Relaxed crystal structures

CuIrO2 (P-6m2), relaxed in r2SCAN:
{"group": "P-6m2", "cell": {"a": 2.796, "c": 6.261}, "sites": [["Cu", "1a", 0, 0, 0], ["Ir", "1d", "1/3", "2/3", 0.5], ["O", "2h", "1/3", "2/3", 0.2011]]}

CuIrO2 (R-3m), relaxed in r2SCAN:
{"group": "R-3m", "cell": {"a": 2.83, "c": 18.246}, "sites": [["Cu", "3a", 0, 0, 0], ["Ir", "3b", 0, 0, 0.5], ["O", "6c", 0, 0, 0.3951]]}

CuIrO2 (Pmmm), relaxed in r2SCAN:
{"group": "Pmmm", "cell": {"a": 2.782, "b": 3.164, "c": 5.205}, "sites": [["Cu", "1b", 0.5, 0, 0], ["Ir", "1g", 0, 0.5, 0.5], ["O", "2q", 0, 0, 0.2569]]}

CuIrO2 (P-1), relaxed in r2SCAN:
{"group": "P-1", "cell": {"a": 5.311, "b": 4.631, "c": 36.273, "alpha": 92.72, "beta": 90.64, "gamma": 90}, "sites": [["O", "2i", 0.6336, 0.6886, 0.0141], ["O", "2i", 0.1336, 0.8219, 0.0141], ["Ir", "2i", 0.8304, 0.0131, 0.0355], ["Ir", "2i", 0.3304, 0.5132, 0.0355], ["O", "2i", 0.026, 0.3396, 0.0566], ["O", "2i", 0.526, 0.2024, 0.0566], ["O", "2i", 0.2926, 0.7213, 0.0849], ["O", "2i", 0.7926, 0.8417, 0.0849], ["Ir", "2i", 0.496, 0.0419, 0.107], ["Ir", "2i", 0.996, 0.5375, 0.107], ["O", "2i", 0.7001, 0.3485, 0.1256], ["O", "2i", 0.2001, 0.2447, 0.1256], ["O", "2i", 0.9633, 0.7442, 0.1552], ["O", "2i", 0.4633, 0.8709, 0.1552], ["Cu", "2i", 0.1633, 0.0646, 0.1757], ["Cu", "2i", 0.6633, 0.5653, 0.1757], ["O", "2i", 0.3965, 0.3491, 0.2014], ["O", "2i", 0.8967, 0.3, 0.2014], ["Cu", "2i", 0.634, 0.0834, 0.2231], ["Cu", "2i", 0.134, 0.5816, 0.2231], ["O", "2i", 0.3763, 0.8519, 0.2468], ["O", "2i", 0.8763, 0.8301, 0.2468], ["Cu", "2i", 0.1223, 0.1017, 0.2703], ["Cu", "2i", 0.6223, 0.5983, 0.2703], ["O", "2i", 0.3701, 0.3645, 0.2943], ["O", "2i", 0.8698, 0.3533, 0.2943], ["Cu", "2i", 0.6183, 0.1203, 0.3179], ["Cu", "2i", 0.1184, 0.6148, 0.318], ["O", "2i", 0.3677, 0.8799, 0.341], ["O", "2i", 0.8676, 0.8733, 0.341], ["Cu", "2i", 0.1173, 0.1291, 0.3649], ["Cu", "2i", 0.6177, 0.643, 0.3654], ["O", "2i", 0.3647, 0.3958, 0.384], ["O", "2i", 0.8665, 0.3873, 0.3842], ["Ir", "2i", 0.3714, 0.3978, 0.4379], ["Ir", "2i", 0.869, 0.3993, 0.438], ["Ir", "2i", 0.1214, 0.8994, 0.4405], ["Ir", "2i", 0.6197, 0.8963, 0.4404], ["Ir", "2i", 0.1243, 0.2534, 0.4997], ["Ir", "2i", 0.6254, 0.2542, 0.4989]]}

CuIrO2 (P-1), relaxed in r2SCAN:
{"group": "P-1", "cell": {"a": 5.427, "b": 4.479, "c": 36.416, "alpha": 84.71, "beta": 87.3, "gamma": 90.06}, "sites": [["Ir", "2i", 0.8224, 0.9733, 0.0359], ["Ir", "2i", 0.3224, 0.4732, 0.0359], ["Ir", "2i", 0.4673, 0.9197, 0.1076], ["Ir", "2i", 0.9673, 0.4196, 0.1076], ["Ir", "2i", 0.112, 0.866, 0.1794], ["Ir", "2i", 0.612, 0.3661, 0.1793], ["Ir", "2i", 0.7572, 0.8109, 0.2511], ["Ir", "2i", 0.2576, 0.3122, 0.2514], ["Ir", "2i", 0.4031, 0.7492, 0.3234], ["Ir", "2i", 0.9012, 0.2544, 0.3236], ["O", "2i", 0.6247, 0.6804, 0.0136], ["O", "2i", 0.1246, 0.7993, 0.0136], ["O", "2i", 0.0201, 0.2662, 0.0582], ["O", "2i", 0.5202, 0.1471, 0.0582], ["O", "2i", 0.2696, 0.6267, 0.0853], ["O", "2i", 0.7695, 0.7459, 0.0853], ["O", "2i", 0.6646, 0.2131, 0.1299], ["O", "2i", 0.1647, 0.0929, 0.1299], ["O", "2i", 0.9151, 0.5723, 0.1571], ["O", "2i", 0.4149, 0.6931, 0.1571], ["O", "2i", 0.3076, 0.163, 0.2015], ["O", "2i", 0.8084, 0.0377, 0.2015], ["O", "2i", 0.5602, 0.5177, 0.2288], ["O", "2i", 0.0608, 0.6402, 0.229], ["O", "2i", 0.9541, 0.1078, 0.2725], ["O", "2i", 0.4518, -0.0189, 0.2717], ["O", "2i", 0.206, 0.4565, 0.3017], ["O", "2i", 0.7043, 0.583, 0.3007], ["O", "2i", 0.6056, 0.0434, 0.3438], ["O", "2i", 0.0986, -0.0794, 0.3468], ["Cu", "2i", 0.4168, 0.6285, 0.3931], ["Cu", "2i", 0.9159, 0.6188, 0.3847], ["Cu", "2i", 0.1565, 0.1487, 0.39], ["Cu", "2i", 0.6471, 0.1542, 0.3921], ["Cu", "2i", 0.3893, 0.947, 0.4458], ["Cu", "2i", 0.8901, 0.9416, 0.4445], ["Cu", "2i", 0.1366, 0.444, 0.4444], ["Cu", "2i", 0.6569, 0.4469, 0.445], ["Cu", "2i", 0.3753, 0.2544, 0.4998], ["Cu", "2i", 0.8785, 0.2489, 0.5005]]}

CuIrO2 (P-1), relaxed in r2SCAN:
{"group": "P-1", "cell": {"a": 6.331, "b": 3.162, "c": 43.658, "alpha": 87.05, "beta": 89.95, "gamma": 90.14}, "sites": [["Ir", "2i", 0.2497, 0.9741, 0.0364], ["Ir", "2i", 0.7497, 0.4741, 0.0364], ["Ir", "2i", 0.7491, 0.9224, 0.1092], ["Ir", "2i", 0.249, 0.4223, 0.1092], ["Ir", "2i", 0.2481, 0.8704, 0.1821], ["Ir", "2i", 0.7478, 0.3707, 0.1819], ["Ir", "2i", 0.7457, 0.8189, 0.2546], ["Ir", "2i", 0.2448, 0.3169, 0.255], ["Ir", "2i", 0.248, 0.7649, 0.3279], ["Ir", "2i", 0.7402, 0.2773, 0.3284], ["O", "2i", 0.5585, 0.9735, 0.0364], ["O", "2i", 0.941, 0.9747, 0.0364], ["O", "2i", 0.2499, 0.4939, 0.0086], ["O", "2i", 0.2496, 0.4543, 0.0643], ["O", "2i", 0.0578, 0.9217, 0.1092], ["O", "2i", 0.4403, 0.9229, 0.1093], ["O", "2i", 0.7492, 0.4422, 0.0813], ["O", "2i", 0.7493, 0.4025, 0.137], ["O", "2i", 0.5568, 0.8702, 0.1818], ["O", "2i", 0.9391, 0.8712, 0.1821], ["O", "2i", 0.248, 0.3903, 0.1542], ["O", "2i", 0.249, 0.3505, 0.21], ["O", "2i", 0.0539, 0.8173, 0.2544], ["O", "2i", 0.4368, 0.8177, 0.2553], ["O", "2i", 0.7437, 0.3389, 0.2267], ["O", "2i", 0.753, 0.3001, 0.2822], ["O", "2i", 0.5512, 0.7748, 0.3252], ["O", "2i", 0.9372, 0.7709, 0.3323], ["O", "2i", 0.2322, 0.2842, 0.3], ["O", "2i", 0.2726, 0.2342, 0.3578], ["Cu", "2i", 0.8386, 0.8106, 0.3762], ["Cu", "2i", 0.5375, 0.3045, 0.383], ["Cu", "2i", 0.2159, 0.8438, 0.3988], ["Cu", "2i", 0.9223, 0.3001, 0.4153], ["Cu", "2i", 0.6242, 0.795, 0.4254], ["Cu", "2i", 0.3312, 0.3001, 0.4386], ["Cu", "2i", 0.0404, 0.7782, 0.4536], ["Cu", "2i", 0.7366, 0.2722, 0.4668], ["Cu", "2i", 0.4432, 0.7655, 0.4795], ["Cu", "2i", 0.1488, 0.2529, 0.4936]]}

CuIrO2 (P2/m), relaxed in r2SCAN:
{"group": "P2/m", "cell": {"a": 5.11, "b": 2.982, "c": 12.113, "beta": 99.37}, "sites": [["Ir", "1a", 0, 0, 0], ["Ir", "1e", 0.5, 0.5, 0], ["Ir", "2n", 0.2472, 0.5, 0.2553], ["Cu", "2m", 0.751, 0, 0.2569], ["Cu", "1g", 0.5, 0, 0.5], ["Cu", "1f", 0, 0.5, 0.5], ["O", "2m", 0.0943, 0, 0.1589], ["O", "2n", 0.5572, 0.5, 0.1684], ["O", "2m", 0.4203, 0, 0.3498], ["O", "2n", 0.945, 0.5, 0.344]]}

CuIrO2 (Cm), relaxed in r2SCAN:
{"group": "Cm", "cell": {"a": 83.448, "b": 3.16, "c": 6.321, "beta": 91.1}, "sites": [["Cu", "2a", 0, 0, 0], ["Cu", "2a", 0.0118, 0, 0.3632], ["Cu", "2a", 0.0269, 0, 0.7828], ["Cu", "2a", 0.0415, 0, 0.2031], ["Cu", "2a", 0.0554, 0, 0.6123], ["Cu", "2a", 0.0839, 0, 0.4252], ["Cu", "2a", 0.0992, 0, 0.8457], ["Cu", "2a", 0.1118, 0, 0.2552], ["Cu", "2a", 0.1263, 0, 0.6685], ["Cu", "2a", 0.506, 0, 0.6707], ["Cu", "2a", 0.5212, 0, 0.0828], ["Cu", "2a", 0.5333, 0, 0.4903], ["Cu", "2a", 0.5476, 0, 0.8952], ["Cu", "2a", 0.5623, 0, 0.3246], ["Cu", "2a", 0.5775, 0, 0.7168], ["Cu", "2a", 0.592, 0, 0.1383], ["Cu", "2a", 0.6052, 0, 0.5481], ["Cu", "2a", 0.621, 0, 0.9737], ["Cu", "2a", 0.6328, 0, 0.3387], ["Ir", "2a", 0.0697, 0, 0.018], ["Ir", "2a", 0.1639, 0, 0.1315], ["Ir", "2a", 0.2022, 0, 0.6417], ["Ir", "2a", 0.2401, 0, 0.1506], ["Ir", "2a", 0.2783, 0, 0.6599], ["Ir", "2a", 0.3163, 0, 0.1694], ["Ir", "2a", 0.3543, 0, 0.6788], ["Ir", "2a", 0.3925, 0, 0.1881], ["Ir", "2a", 0.4303, 0, 0.697], ["Ir", "2a", 0.4688, 0, 0.2069], ["Ir", "2a", 0.6641, 0, 0.6341], ["Ir", "2a", 0.702, 0, 0.1417], ["Ir", "2a", 0.7402, 0, 0.6506], ["Ir", "2a", 0.7782, 0, 0.1599], ["Ir", "2a", 0.8163, 0, 0.6694], ["Ir", "2a", 0.8544, 0, 0.1788], ["Ir", "2a", 0.8924, 0, 0.6881], ["Ir", "2a", 0.9306, 0, 0.1969], ["Ir", "2a", 0.9684, 0, 0.7043], ["O", "2a", 0.1638, 0, 0.441], ["O", "2a", 0.1641, 0, 0.8246], ["O", "2a", 0.2021, 0, 0.3329], ["O", "2a", 0.2021, 0, 0.9504], ["O", "2a", 0.2402, 0, 0.4593], ["O", "2a", 0.2402, 0, 0.8419], ["O", "2a", 0.2782, 0, 0.3512], ["O", "2a", 0.2782, 0, 0.9686], ["O", "2a", 0.3163, 0, 0.4781], ["O", "2a", 0.3163, 0, 0.8606], ["O", "2a", 0.3544, 0, 0.3701], ["O", "2a", 0.3544, 0, 0.9875], ["O", "2a", 0.3924, 0, 0.4968], ["O", "2a", 0.3924, 0, 0.8794], ["O", "2a", 0.4305, 0, 0.0057], ["O", "2a", 0.4305, 0, 0.3883], ["O", "2a", 0.4685, 0, 0.5137], ["O", "2a", 0.4687, 0, 0.8973], ["O", "2a", 0.6405, 0, 0.6304], ["O", "2a", 0.6488, 0, 0.1213], ["O", "2a", 0.6785, 0, 0.1364], ["O", "2a", 0.6878, 0, 0.6378], ["O", "2a", 0.7168, 0, 0.6454], ["O", "2a", 0.7255, 0, 0.1469], ["O", "2a", 0.7547, 0, 0.1542], ["O", "2a", 0.7637, 0, 0.6562], ["O", "2a", 0.7928, 0, 0.6636], ["O", "2a", 0.8017, 0, 0.1657], ["O", "2a", 0.8309, 0, 0.1731], ["O", "2a", 0.8398, 0, 0.6751], ["O", "2a", 0.8689, 0, 0.6825], ["O", "2a", 0.8779, 0, 0.1845], ["O", "2a", 0.9071, 0, 0.1919], ["O", "2a", 0.9158, 0, 0.6931], ["O", "2a", 0.9448, 0, 0.7009], ["O", "2a", 0.9541, 0, 0.202], ["O", "2a", 0.984, 0, 0.2166], ["O", "2a", 0.992, 0, 0.7082]]}

CuIrO2 (P-1), relaxed in r2SCAN:
{"group": "P-1", "cell": {"a": 5.427, "b": 4.507, "c": 32.111, "alpha": 92.42, "beta": 90.58, "gamma": 90.16}, "sites": [["Ir", "2i", 0.8353, 0.0124, 0.0404], ["Ir", "2i", 0.3353, 0.5125, 0.0404], ["Ir", "2i", 0.5061, 0.0372, 0.1211], ["Ir", "2i", 0.0061, 0.5375, 0.1211], ["Ir", "2i", 0.1785, 0.0615, 0.2019], ["Ir", "2i", 0.6777, 0.563, 0.2019], ["Ir", "2i", 0.8576, 0.0908, 0.2827], ["Ir", "2i", 0.358, 0.5847, 0.2835], ["O", "2i", 0.6298, 0.6948, 0.0153], ["O", "2i", 0.1296, 0.8146, 0.0154], ["O", "2i", 0.041, 0.3298, 0.0654], ["O", "2i", 0.5412, 0.2103, 0.0654], ["O", "2i", 0.3004, 0.72, 0.096], ["O", "2i", 0.8001, 0.8391, 0.0961], ["O", "2i", 0.7123, 0.3542, 0.1462], ["O", "2i", 0.2128, 0.2363, 0.1462], ["O", "2i", -0.0291, 0.7463, 0.1767], ["O", "2i", 0.4708, 0.8627, 0.1768], ["O", "2i", 0.386, 0.3759, 0.2272], ["O", "2i", 0.8857, 0.2633, 0.2266], ["O", "2i", 0.6412, 0.7798, 0.2572], ["O", "2i", 0.1417, 0.8786, 0.2573], ["O", "2i", 0.0766, 0.3836, 0.3084], ["O", "2i", 0.5848, 0.3132, 0.3081], ["O", "2i", 0.3599, 0.8051, 0.3372], ["O", "2i", 0.8626, 0.914, 0.3377], ["Cu", "2i", 0.5971, 0.0608, 0.3717], ["Cu", "2i", 0.1379, 0.0579, 0.3729], ["Cu", "2i", 0.3877, 0.5313, 0.3796], ["Cu", "2i", 0.889, 0.5275, 0.3646], ["Cu", "2i", 0.1213, 0.4006, 0.4346], ["Cu", "2i", 0.6384, 0.3869, 0.4362], ["Cu", "2i", 0.3717, 0.9109, 0.4373], ["Cu", "2i", 0.861, 0.8915, 0.4328], ["Ir", "2i", 0.1092, 0.7539, 0.4995], ["Cu", "2i", 0.6143, 0.7467, 0.4993]]}

CuIrO2 (Cm), no spin, relaxed in r2SCAN:
{"group": "Cm", "cell": {"a": 32.685, "b": 3.142, "c": 6.294, "beta": 100.72}, "sites": [["Cu", "2a", 0, 0, 0], ["Cu", "2a", 0.0322, 0, 0.6476], ["Cu", "2a", 0.0683, 0, 0.323], ["Cu", "2a", 0.4411, 0, 0.0231], ["Cu", "2a", 0.4777, 0, 0.6954], ["Cu", "2a", 0.557, 0, 0.9569], ["Cu", "2a", 0.9488, 0, 0.3636], ["Ir", "2a", 0.1539, 0, 0.0865], ["Ir", "2a", 0.2542, 0, 0.6786], ["Ir", "2a", 0.3528, 0, 0.2695], ["Ir", "2a", 0.5067, 0, 0.3287], ["Ir", "2a", 0.6551, 0, 0.5877], ["Ir", "2a", 0.7535, 0, 0.1778], ["Ir", "2a", 0.8537, 0, 0.7699], ["O", "2a", 0.0929, 0, 0.0497], ["O", "2a", 0.1168, 0, 0.5512], ["O", "2a", 0.1932, 0, 0.6262], ["O", "2a", 0.2157, 0, 0.1381], ["O", "2a", 0.2913, 0, 0.2174], ["O", "2a", 0.3154, 0, 0.7313], ["O", "2a", 0.3926, 0, 0.8046], ["O", "2a", 0.4133, 0, 0.3077], ["O", "2a", 0.6531, 0, 0.894], ["O", "2a", 0.6557, 0, 0.2805], ["O", "2a", 0.7535, 0, 0.4865], ["O", "2a", 0.7545, 0, 0.8703], ["O", "2a", 0.8517, 0, 0.076], ["O", "2a", 0.8541, 0, 0.4624]]}

CuIrO2 (C2/m), relaxed in r2SCAN:
{"group": "C2/m", "cell": {"a": 53.528, "b": 3.127, "c": 6.336, "beta": 95.88}, "sites": [["Cu", "4i", 0.1494, 0, 0.3905], ["Cu", "4i", 0.1916, 0, 0.63], ["Cu", "4i", 0.2081, 0, 0.0387], ["Cu", "4i", 0.2574, 0, 0.8641], ["Cu", "4i", 0.2755, 0, 0.2482], ["Cu", "4i", 0.3077, 0, 0.6868], ["Ir", "4i", 0.0299, 0, 0.2769], ["Ir", "4i", 0.0901, 0, 0.8332], ["Ir", "4i", 0.2306, 0, 0.4348], ["Ir", "4i", 0.35, 0, 0.1117], ["Ir", "4i", 0.4104, 0, 0.6682], ["Ir", "4i", 0.4699, 0, 0.2232], ["O", "4i", 0.007, 0, 0.7581], ["O", "4i", 0.0532, 0, 0.7951], ["O", "4i", 0.0665, 0, 0.3143], ["O", "4i", 0.112, 0, 0.3439], ["O", "4i", 0.127, 0, 0.8794], ["O", "4i", 0.1741, 0, 0.8875], ["O", "4i", 0.3434, 0, 0.8], ["O", "4i", 0.3485, 0, 0.4149], ["O", "4i", 0.4097, 0, 0.3604], ["O", "4i", 0.4108, 0, 0.9751], ["O", "4i", 0.4703, 0, 0.531], ["O", "4i", 0.4699, 0, 0.9153]]}
